Relaxed crystal structures

Sc5Se4S (I4/m), relaxed in r2SCAN+rVV10:
{"group": "I4/m", "cell": {"a": 8.552, "c": 5.38}, "sites": [["Sc", "2a", 0, 0, 0], ["Sc", "8h", 0.2255, 0.4057, 0], ["Se", "8h", 0.0934, 0.6967, 0], ["S", "2b", 0, 0, 0.5]]}

Y5InSe4 (I4/m), relaxed in r2SCAN+rVV10:
{"group": "I4/m", "cell": {"a": 9.245, "c": 5.836}, "sites": [["Y", "2a", 0, 0, 0], ["Y", "8h", 0.1972, 0.3997, 0], ["In", "2b", 0, 0, 0.5], ["Se", "8h", 0.1001, 0.6983, 0]]}

Tb5SiTe4 (I4/m), relaxed in r2SCAN+rVV10:
{"group": "I4/m", "cell": {"a": 9.648, "c": 6.077}, "sites": [["Tb", "2a", 0, 0, 0], ["Tb", "8h", 0.226, 0.4048, 0], ["Si", "2b", 0, 0, 0.5], ["Te", "8h", 0.0923, 0.6944, 0]]}

Tb5BS4 (I4/m), relaxed in r2SCAN+rVV10:
{"group": "I4/m", "cell": {"a": 8.718, "c": 5.497}, "sites": [["Tb", "2a", 0, 0, 0], ["Tb", "8h", 0.2182, 0.4061, 0], ["B", "2b", 0, 0, 0.5], ["S", "8h", 0.0957, 0.6976, 0]]}

LiDy4S5 (I4/m), relaxed in r2SCAN+rVV10:
{"group": "I4/m", "cell": {"a": 8.619, "c": 5.453}, "sites": [["Li", "2a", 0, 0, 0], ["Dy", "8h", 0.2003, 0.3988, 0], ["S", "2b", 0, 0, 0.5], ["S", "8h", 0.0962, 0.7066, 0]]}

Dy5GeSe4 (I4/m), relaxed in r2SCAN+rVV10:
{"group": "I4/m", "cell": {"a": 9.089, "c": 5.734}, "sites": [["Dy", "2a", 0, 0, 0], ["Dy", "8h", 0.2086, 0.4022, 0], ["Ge", "2b", 0, 0, 0.5], ["Se", "8h", 0.0978, 0.6977, 0]]}

Tb5SnTe4 (I4/m), relaxed in r2SCAN+rVV10:
{"group": "I4/m", "cell": {"a": 9.748, "c": 6.15}, "sites": [["Tb", "2a", 0, 0, 0], ["Tb", "8h", 0.2091, 0.4014, 0], ["Sn", "2b", 0, 0, 0.5], ["Te", "8h", 0.0971, 0.6975, 0]]}

Tb5SnTe4 (I4/m), relaxed in PBEsol:
{"group": "I4/m", "cell": {"a": 9.663, "c": 6.098}, "sites": [["Tb", "2a", 0, 0, 0], ["Tb", "8h", 0.2073, 0.4011, 0], ["Sn", "2b", 0, 0, 0.5], ["Te", "8h", 0.0974, 0.6978, 0]]}

La5AlTe4 (I4/m), relaxed in r2SCAN+rVV10:
{"group": "I4/m", "cell": {"a": 10.232, "c": 6.456}, "sites": [["La", "2a", 0, 0, 0], ["La", "8h", 0.2097, 0.4025, 0], ["Al", "2b", 0, 0, 0.5], ["Te", "8h", 0.0966, 0.6974, 0]]}

La5HgTe4 (I4/m), relaxed in r2SCAN+rVV10:
{"group": "I4/m", "cell": {"a": 10.202, "c": 6.459}, "sites": [["La", "2a", 0, 0, 0], ["La", "8h", 0.2055, 0.4006, 0], ["Hg", "2b", 0, 0, 0.5], ["Te", "8h", 0.0968, 0.6976, 0]]}

Nd5AlSe4 (I4/m), relaxed in r2SCAN+rVV10:
{"group": "I4/m", "cell": {"a": 9.513, "c": 5.988}, "sites": [["Nd", "2a", 0, 0, 0], ["Nd", "8h", 0.2009, 0.4014, 0], ["Al", "2b", 0, 0, 0.5], ["Se", "8h", 0.1003, 0.6987, 0]]}

Nd5GeS4 (I4/m), relaxed in r2SCAN+rVV10:
{"group": "I4/m", "cell": {"a": 9.191, "c": 5.801}, "sites": [["Nd", "2a", 0, 0, 0], ["Nd", "8h", 0.1999, 0.4002, 0], ["Ge", "2b", 0, 0, 0.5], ["S", "8h", 0.1011, 0.6993, 0]]}
